Relaxed structures: amorphous Si70Al30 oxynitride with 56% N

A learned potential made each cell by melting and quenching, and DFT then relaxed it at 0 K.

A cell of the glass, with its volume free (Al12N32O26Si28), relaxed in r2SCAN+rVV10:
98
Lattice="10.3328 0 0 0 10.3328 0 0 0 10.3328" pbc="T T T"
N 7.256 3.349 0.195
Al 7.04 5.156 0.244
Al 4.532 2.08 0.383
O 6.987 9.486 0.411
N 2.112 9.634 0.431
Si 8.102 0.358 0.596
Si 9.93 6.504 0.556
Si 0.389 9.347 0.647
N 3.425 5.777 0.675
Si 4.923 6.574 0.789
N 8.677 5.461 0.922
Si 9.857 4.148 1.062
N 0.763 5.341 1.093
N 9.679 0.168 1.228
N 2.888 1.874 1.256
Si 3.134 0.22 1.535
N 10.267 7.902 1.474
N 4.718 8.066 1.637
Si 5.887 9.372 1.614
N 4.919 0.478 1.679
O 5.909 5.567 1.783
O 7.604 1.289 1.867
Si 2.213 5.609 1.893
Al 7.493 3.036 1.999
N 9.524 3.18 2.428
Al 9.574 1.281 2.707
Al 2.174 2.524 2.721
O 5.725 3.181 2.655
N 2.18 7.091 2.791
O 6.909 9.128 2.86
Si 3.528 8.132 2.987
N 2.269 4.344 3.056
Si 0.522 7.602 3.11
N 2.9 9.736 3.059
Al 5.07 1.587 3.247
O 1.005 1.242 3.287
Si 6.018 4.853 3.323
O 7.572 4.306 3.427
Al 9.288 4.308 3.948
N 3.608 2.36 4.088
O 6.579 6.44 4.125
N 0.452 8.965 4.146
Si 1.605 10.201 4.072
N 9.957 6.342 4.18
Si 7.278 9.925 4.208
N 8.688 0.645 4.255
Si 3.305 4.053 4.349
O 4.359 7.839 4.376
N 5.921 0.601 4.544
N 4.7 5.051 4.52
Al 8.135 6.777 4.996
Si 5.218 6.667 5.09
N 9.817 3.074 5.254
N 7.777 8.635 5.32
O 2.003 0.424 5.546
Si 8.821 1.691 5.647
Al 9.559 9.329 5.575
Al 2.975 1.829 5.705
O 2.301 3.591 5.747
Si 0.559 6.6 5.724
O 2.199 6.731 5.721
O 8.091 5.197 5.879
Si 5.971 1.207 6.117
N 7.224 2.417 6.125
Si 0.657 3.681 6.28
O 0.44 5.23 6.624
N 10.11 7.807 6.62
N 9.384 0.488 6.744
N 5.641 7.095 6.735
O 4.382 1.68 6.785
Si 7.501 3.996 6.843
Al 6.825 8.637 6.986
N 5.888 10.182 7.175
Al 2.748 6.682 7.365
O 0.735 2.762 7.552
O 6.205 4.586 7.592
Si 4.529 0.375 7.994
O 8.511 3.609 8.05
Si 5.455 5.954 8.07
O 3.135 9.82 8.052
N 3.819 5.552 8.173
O 8.126 8.87 8.173
Si 0.177 7.846 8.272
Si 8.977 10.258 8.275
O 1.756 7.509 8.452
O 1.799 1.383 9.137
Si 1.059 2.813 9.136
N 0.204 9.471 9.051
Si 1.918 10.128 9.127
N 8.274 1.048 9.345
O 9.756 6.874 9.312
O 4.74 0.972 9.417
O 2.047 4.029 9.387
Si 8.423 2.773 9.455
Si 3.471 4.712 9.627
N 5.919 6.37 9.707
O 4.587 3.627 9.971
N 10.021 3.079 10.063

A cell of the glass, with its volume free (Al13N35O27Si30), relaxed in r2SCAN+rVV10:
105
Lattice="10.6801 0 0 0 10.6801 0 0 0 10.6801" pbc="T T T"
Si 8.284 2.651 0.134
Si 0.44 3.695 0.174
N 8.05 0.977 0.37
N 7.169 7.674 0.483
N 5.379 5.323 0.594
O 9.793 2.898 0.842
Si 6.951 5.98 0.846
Si 9.491 0.211 0.874
N 2.894 0.843 0.922
Si 3.924 2.315 0.854
N 3.033 6.485 0.948
Si 6.451 0.474 0.956
O 7.356 3.469 1.123
Si 1.378 6.429 1.089
N 9.647 9.193 1.15
N 0.913 4.792 1.378
N 5.435 1.698 1.488
Si 4.011 5.306 1.754
Al 7.872 8.619 1.857
N 3.646 3.607 2.01
O 9.768 0.759 2.435
O 7.46 5.832 2.375
N 1.148 7.61 2.435
Al 3.212 7.644 2.434
N 6.95 10.21 2.365
Si 3.172 0.019 2.478
Al 6.517 2.831 2.504
N 4.094 9.235 2.624
Al 9.557 2.565 2.68
Al 0.127 9.314 2.721
Si 0.625 4.345 3.043
N 9.645 4.29 3.126
O 0.741 2.673 3.228
N 1.623 10.29 3.239
O 7.937 2.077 3.284
N 3.915 6.102 3.346
Si 8.614 5.495 3.475
Al 8.219 0.338 3.567
N 3.457 1.335 3.64
Si 4.029 2.952 3.599
Al 5.678 9.301 3.553
O 7.21 8.144 3.653
N 5.622 3.553 3.923
N 9.52 6.899 3.873
Al 1.639 1.361 3.988
Si 0.573 6.977 3.975
N 1.277 5.441 4.168
N 9.427 9.585 4.178
Si 2.98 5.36 4.596
Si 8.587 8.127 4.626
O 3.064 3.709 4.67
O 7.835 5.024 4.802
O 1.02 8.104 5.037
Al 1.773 9.673 5.129
Si 6.453 4.257 5.242
O 5.317 9.694 5.223
O 0.828 0.609 5.421
O 8.231 0.697 5.457
Al 9.888 0.027 5.69
N 3.222 5.856 6.187
N 6.877 3.036 6.346
N 6.061 5.599 6.286
N 8.279 7.771 6.293
Si 4.526 9.352 6.593
N 2.818 9.668 6.645
Si 7.925 1.767 6.687
Si 7.546 6.301 6.94
O 9.484 2.211 7.009
Si 4.669 6.251 7.05
O 4.879 7.844 7.01
O 9.893 9.86 7.17
O 4.413 2.492 7.478
Si 8.828 8.773 7.64
N 8.806 5.194 7.718
Si 2.463 5.333 7.658
Si 5.984 2.729 7.785
O 2.121 3.716 7.846
O 1.111 6.168 7.871
O 4.944 10.204 7.922
N 6.923 1.263 8.021
Al 9.68 3.588 8.074
Si 2.355 10.17 8.208
Si 3.15 2.615 8.525
N 3.968 5.605 8.535
N 6.936 6.598 8.561
N 7.497 9.296 8.612
N 2.423 1.092 8.717
Si 6.334 10.505 8.722
N 6.186 4.001 8.915
Al 10.395 6.186 8.899
Si 7.584 4.978 9.001
N 9.424 7.834 8.991
O 8.493 3.154 9.313
O 10.645 4.418 9.451
Si 7.619 7.828 9.527
N 1.574 9.601 9.582
Si 4.803 4.649 9.73
N 3.886 3.177 10.006
Al 0.048 8.66 10.165
Si 1.679 0.776 10.305
O 5.823 10.497 10.284
O 1.387 2.506 10.458
O 8.122 5.387 10.498
O 0.481 6.932 10.498
O 0.02 0.537 10.572

A cell of the glass, with its volume free (Al13N35O27Si30), relaxed in r2SCAN+rVV10:
105
Lattice="10.6052 0 0 0 10.6052 0 0 0 10.6052" pbc="T T T"
Si 0.604 0.95 0.027
N 5.374 7.869 0.181
Si 5.564 9.594 0.155
N 2.457 7.831 0.274
N 0.11 2.494 0.513
N 8.696 6.199 0.474
Si 1.41 6.537 0.463
O 4.374 3.331 0.691
N 2.067 4.984 1.034
Si 7.525 5.031 1.009
O 7.95 3.421 1.128
Si 1.016 3.671 1.34
N 8.386 8.836 1.329
Al 2.502 9.525 1.317
N 0.803 10.434 1.269
Si 9.33 2.713 1.486
Si 9.297 7.363 1.539
N 0.352 7.232 1.632
Si 3.408 4.094 1.713
O 5.864 10.036 1.793
O 10.214 4.203 2.064
N 8.915 1.168 2.201
O 2.224 2.906 2.214
O 3.232 0.515 2.4
Si 7.192 9.182 2.513
N 7.033 5.243 2.637
Si 10.443 0.218 2.652
O 6.273 1.984 3.026
Al 4.903 0.744 3.051
N 4.234 4.517 3.079
O 9.019 6.743 3.097
O 2.537 8.788 3.067
Al 0.892 8.015 3.247
Al 5.982 3.902 3.26
Si 7.764 1.258 3.513
Si 2.275 1.422 3.531
N 0.511 1.59 3.466
Al 10.413 5.521 3.484
N 6.651 7.923 3.604
N 10.36 9.453 3.647
Si 7.527 6.431 3.801
N 7.278 10.268 3.908
O 3.716 2.154 4.095
O 0.886 6.627 4.232
O 4.725 9.903 4.253
Si 3.069 9.474 4.518
Si 3.937 3.778 4.591
N 10.425 4.11 4.557
Si 10.198 2.444 4.722
Si 6.206 9.159 4.749
N 8.468 2.097 4.793
N 2.223 0.262 4.907
N 5.635 3.781 5.106
O 2.594 4.28 5.364
N 7.851 5.938 5.376
Al 10.132 9.612 5.408
O 2.964 8.413 5.678
Si 0.988 4.075 5.815
N 0.698 2.38 6.074
Al 7.114 2.603 6.059
Al 6.332 5.132 6.165
O 9.128 8.455 6.173
O 5.998 8.733 6.271
Si 1.698 0.992 6.449
Si 8.914 5.333 6.701
N 5.907 1.479 6.785
O 3.026 1.968 6.79
N 4.952 6.164 6.75
N 0.171 10.6 6.816
N 0.093 5.093 6.889
N 7.683 4.11 7.11
Al 2.403 8.65 7.321
Si 4.493 2.167 7.425
Si 5.309 7.706 7.376
N 0.812 7.77 7.606
Si 9.703 7.931 7.592
O 8.272 0.888 7.748
O 2.463 5.531 7.794
O 2.483 10.403 7.81
Si 4.046 5.32 7.937
Si 9.623 0.128 8.037
Si 0.975 6.103 7.988
N 4.621 3.766 8.109
N 8.978 6.471 8.086
N 3.955 8.297 8.243
Al 6.573 0.929 8.484
O 6.472 7.325 8.495
O 9.198 9.134 8.661
Al 7.542 3.882 8.941
N 4.538 1.356 8.97
Si 3.254 0.355 9.221
O 9.163 4.163 9.445
O 6.766 2.444 9.475
O 4.3 6.067 9.458
Si 9.476 5.725 9.596
O 9.909 0.442 9.705
N 0.532 6.025 9.68
O 1.951 1.164 9.804
Al 5.089 3.018 9.766
Si 5.889 6.544 9.819
N 6.772 10.231 9.81
Si 3.817 8.026 9.936
N 6.546 5.026 10.202
Al 8.434 9.724 10.247
N 3.831 9.882 10.489

A cell of the glass, with its volume free (Al12N32O26Si28), relaxed in r2SCAN+rVV10:
98
Lattice="10.3166 0 0 0 10.3166 0 0 0 10.3166" pbc="T T T"
O 8.799 3.225 0.037
Si 7.521 9.802 0.118
O 6.173 9.017 0.19
N 10.205 0.891 0.731
O 1.325 6.025 0.734
Al 1.656 1.798 0.901
O 6.089 3.931 0.901
Si 5.674 2.356 0.992
Al 5.196 7.77 0.971
N 7.126 1.275 1.051
Si 8.827 2.044 1.11
O 3.156 0.522 1.307
O 0.434 8.531 1.449
N 8.297 9.466 1.65
O 3.616 7.936 1.714
Si 0.487 6.922 1.835
N 9.333 6.087 1.898
Si 9.954 9.872 1.935
N 6.377 7.035 2.328
Si 7.018 0.056 2.375
N 4.843 2.341 2.548
O 2.136 2.5 2.452
N 9.026 2.618 2.678
Si 7.987 6.639 2.767
N 5.527 9.705 2.761
Al 9.437 4.407 2.916
Al 3.891 0.283 2.955
O 3.087 4.8 2.983
Si 3.427 3.229 3.088
Si 2.821 8.027 3.125
N 1.48 6.935 3.24
N 10.133 0.222 3.511
O 7.856 5.042 3.483
N 2.424 9.62 3.517
Si 5.493 7.139 3.819
N 7.325 0.737 3.916
O 0.521 4.542 3.926
Si 1.868 5.425 3.922
Si 8.993 1.458 4.016
O 8.546 7.421 4.123
Al 5.797 2.096 4.194
N 3.918 7.478 4.292
O 5.537 5.554 4.352
Si 5.957 9.845 4.476
Si 1.212 10.221 4.518
N 4.758 0.693 4.843
O 3.829 3.157 4.781
Si 6.935 4.849 4.825
N 6.285 8.25 5.026
N 6.735 3.248 5.191
O 1.861 1.185 5.287
N 9.118 2.067 5.546
N 2.491 5.349 5.6
Si 7.749 7.497 5.581
O 0.669 9.191 5.661
Al 3.814 6.741 5.936
Al 3.432 1.175 6.042
N 7.482 5.863 6.088
Si 3.636 4.102 6.173
Si 7.43 2.429 6.624
O 7.164 0.758 6.749
N 8.497 8.567 6.706
Si 9.937 2.55 6.906
Al 1.159 5.358 6.924
O 0.533 6.964 6.852
Si 10.214 8.526 6.909
O 0.876 3.663 7.002
N 4.648 5.349 6.977
O 3.739 0.021 7.283
N 3.374 2.748 7.342
Al 6.544 4.906 7.404
N 6.138 3.026 7.631
N 8.59 3.387 7.568
N 3.571 7.617 7.615
Si 7.486 9.706 7.572
O 6.015 8.996 7.803
N 0.265 1.473 7.98
Si 4.405 9.084 7.989
Al 1.781 7.613 8.248
Al 1.731 2.443 8.343
N 0.565 8.902 8.449
Si 4.771 2.793 8.466
N 2.169 5.735 8.585
Si 3.95 5.986 8.569
N 8.304 10.079 9.026
Al 10.172 0.153 9.098
Si 8.605 4.212 9.058
O 10.008 5.105 9.097
N 7.216 5.188 9.126
O 4.487 4.265 9.259
O 2.265 1.175 9.549
O 3.915 9.337 9.55
Si 1.163 5.028 9.81
N 4.815 1.763 9.895
N 4.897 6.483 9.942
O 1.541 3.433 10.021
Si 3.652 0.51 10.092
Si 5.829 5.061 10.063

A cell of the glass, with its volume free (Al13N35O27Si30), relaxed in r2SCAN+rVV10:
105
Lattice="10.6866 0 0 0 10.6866 0 0 0 10.6866" pbc="T T T"
O 2.967 3.418 0.102
O 8.331 6.911 0.325
N 4.226 8.389 0.285
O 9.549 1.983 0.701
Si 8.853 5.419 0.696
N 1.912 6.812 1.051
Al 0.93 8.519 1.242
N 6.815 1.654 1.521
O 7.527 4.892 1.536
Al 6.269 10.498 1.519
Al 5.698 5.502 1.555
Si 3.398 3.538 1.717
Si 3.377 7.736 1.661
O 7.255 9.061 1.676
N 10.074 5.211 1.816
O 10.07 8.468 1.968
N 5.07 3.894 2.08
Al 8.644 1.666 2.162
O 3.289 1.995 2.193
Si 1.047 5.663 2.165
O 4.491 6.689 2.21
O 2.169 4.454 2.328
N 2.327 9.02 2.301
Si 8.63 9.006 2.473
N 4.862 10.391 2.737
O 8.966 10.644 2.679
Si 6.226 2.766 2.759
Al 8.644 4.779 3.135
Si 3.973 1.099 3.357
N 7.949 2.946 3.433
O 0.893 6.571 3.505
O 7.492 5.924 3.809
Si 2.212 9.651 3.884
N 5.272 2.075 4.04
O 6.036 8.12 4.005
N 8.685 8.299 4.056
Si 5.026 9.356 4.106
N 10.276 1.64 4.218
Al 10.494 7.742 4.211
N 2.588 0.618 4.256
Al 9.655 10.604 4.356
Si 7.326 7.323 4.548
N 9.728 4.362 4.624
N 3.504 8.768 4.646
N 0.573 9.457 4.641
Si 9.149 2.758 4.786
Al 1.227 1.629 4.981
O 8.223 0.197 5.273
O 5.589 10.319 5.289
O 6.216 4.196 5.508
Si 5.489 2.696 5.59
O 1.573 3.092 5.822
Si 10.195 5.192 5.917
N 10.28 6.853 5.878
Si 6.873 0.125 6.118
O 4.097 3.002 6.293
N 6.891 6.911 6.26
Si 3.397 8.291 6.259
O 8.816 2.594 6.41
O 2.996 6.71 6.351
Al 0.859 9.725 6.488
N 6.418 1.726 6.684
Si 6.3 5.321 6.672
O 0.778 0.811 6.754
Si 2.685 3.175 6.98
O 4.776 8.407 7.076
O 2.372 9.218 7.06
Si 9.758 7.535 7.293
Si 6.324 8.213 7.409
N 7.106 9.72 7.39
Si 7.648 2.546 7.536
N 10.015 4.701 7.482
N 10.326 9.017 7.614
N 4.967 5.348 7.73
Si 3.329 5.9 7.723
N 2.343 4.565 7.838
N 7.229 4.325 7.994
Si 1.017 1.369 8.306
N 2.582 2.006 8.292
N 8.743 6.85 8.43
Si 8.732 5.137 8.461
Al 0.733 4.465 8.641
O 0.133 2.746 8.993
N 8.05 1.691 9.062
Si 5.581 4.523 9.138
N 3.242 6.886 9.116
N 6.323 7.818 9.105
Al 7.408 10.357 9.08
N 0.036 0.437 9.348
Si 10.363 9.438 9.297
N 5.203 2.88 9.481
O 0.691 5.891 9.579
Si 3.55 2.295 9.735
Si 7.975 7.78 9.709
Si 9.68 1.741 9.825
N 8.724 9.303 9.813
Si 4.828 7.19 9.873
O 8.97 4.58 9.971
Si 1.734 7.045 9.996
N 0.89 8.562 10.093
N 6.041 10.685 10.285
O 3.406 0.809 10.37
Al 6.443 1.815 10.36
N 5.459 5.653 10.4
Al 4.336 10.085 10.404

A cell of the glass, with its volume free (Al12N34O27Si30), relaxed in r2SCAN+rVV10:
103
Lattice="10.5829 0 0 0 10.5829 0 0 0 10.5829" pbc="T T T"
Si 7.724 5.485 0.086
N 1.849 1.764 0.404
Al 9.694 0.202 0.763
N 4.095 7.807 0.777
O 7.391 4.132 0.937
O 4.021 5.061 0.875
N 9.646 2.133 1.036
N 1.244 4.509 0.999
O 8.908 6.166 0.975
N 0.231 9.294 0.994
N 6.785 1.402 1.07
Si 5.045 6.485 1.053
Si 7.97 2.652 1.192
Si 0.673 2.85 1.184
N 4.226 0.183 1.355
Si 2.982 1.237 1.608
Al 4.458 9.027 2.041
Si 5.765 0.508 2.105
O 6.128 9.54 2.35
Al 3.989 4.141 2.516
Si 9.043 6.645 2.499
Al 1.341 9.31 2.454
N 3.295 2.532 2.596
O 1.882 0.435 2.733
O 9.304 0.181 2.787
Si 1.058 4.825 2.779
N 5.145 6.585 2.826
O 8.024 2.725 2.928
N 8.57 8.134 2.859
N 0.595 3.008 3.006
N 2.871 8.368 3.089
N 5.695 4.079 3.185
Al 9.583 1.906 3.344
N 2.644 5.272 3.291
N 10.372 5.893 3.37
O 5.811 1.388 3.477
O 7.936 5.752 3.644
Si 3.474 6.731 3.564
Si 9.299 9.308 3.646
Al 2.026 1.943 3.741
Si 6.551 2.773 3.777
Si 6.216 5.576 3.779
O 0.374 9.154 3.986
O 4.527 9.847 4.466
Si 3.263 8.847 4.743
Si 9.337 5.669 4.826
O 9.527 4.112 5.103
N 9.266 1.524 5.152
N 3.695 7.244 5.19
N 7.021 3.084 5.378
O 6.914 0.186 5.461
N 2.405 1.805 5.518
N 6.007 5.616 5.455
N 9.13 9.319 5.461
N 2.19 9.675 5.691
Si 5.633 9.825 5.662
Si 0.478 9.279 5.774
Si 8.452 0.239 5.889
Si 8.679 2.952 5.855
N 6.123 8.235 5.864
Si 2.825 3.319 6.053
Si 5.078 6.881 6.184
Si 5.958 4.069 6.277
N 9.068 6.549 6.27
Al 7.839 7.906 6.314
N 4.29 3.806 6.419
O 1.582 4.21 6.406
O 0.678 7.857 6.535
Si 2.188 0.505 6.616
O 0.487 0.232 6.793
O 4.776 10.521 6.854
N 8.937 2.889 7.496
O 8.572 0.174 7.562
Si 10.314 6.988 7.568
N 4.882 6.408 7.79
N 6.26 3.937 7.947
Al 9.974 1.347 7.975
Al 1.271 4.234 8.127
O 7.396 8.2 8.132
Al 4.45 4.657 8.174
O 0.306 5.659 8.221
N 2.817 0.673 8.278
Si 4.397 10.404 8.434
O 0.801 2.472 8.509
Si 7.786 3.579 8.525
Al 8.575 9.336 8.742
N 10.023 8.225 8.817
Al 5.869 7.497 8.873
N 4.502 8.814 8.977
N 2.878 4.214 9.09
O 5.642 0.661 9.16
O 8.374 4.904 9.306
Si 1.556 1.237 9.387
N 0.066 0.28 9.479
O 7.739 2.329 9.657
O 2.056 9.067 9.679
Si 3.282 8.047 9.91
Si 0.462 9.144 9.881
Si 6.931 0.944 10.044
O 2.415 6.626 9.968
O 8.097 10.315 10.169
Si 2.562 5.085 10.49
N 6.327 6.452 10.502
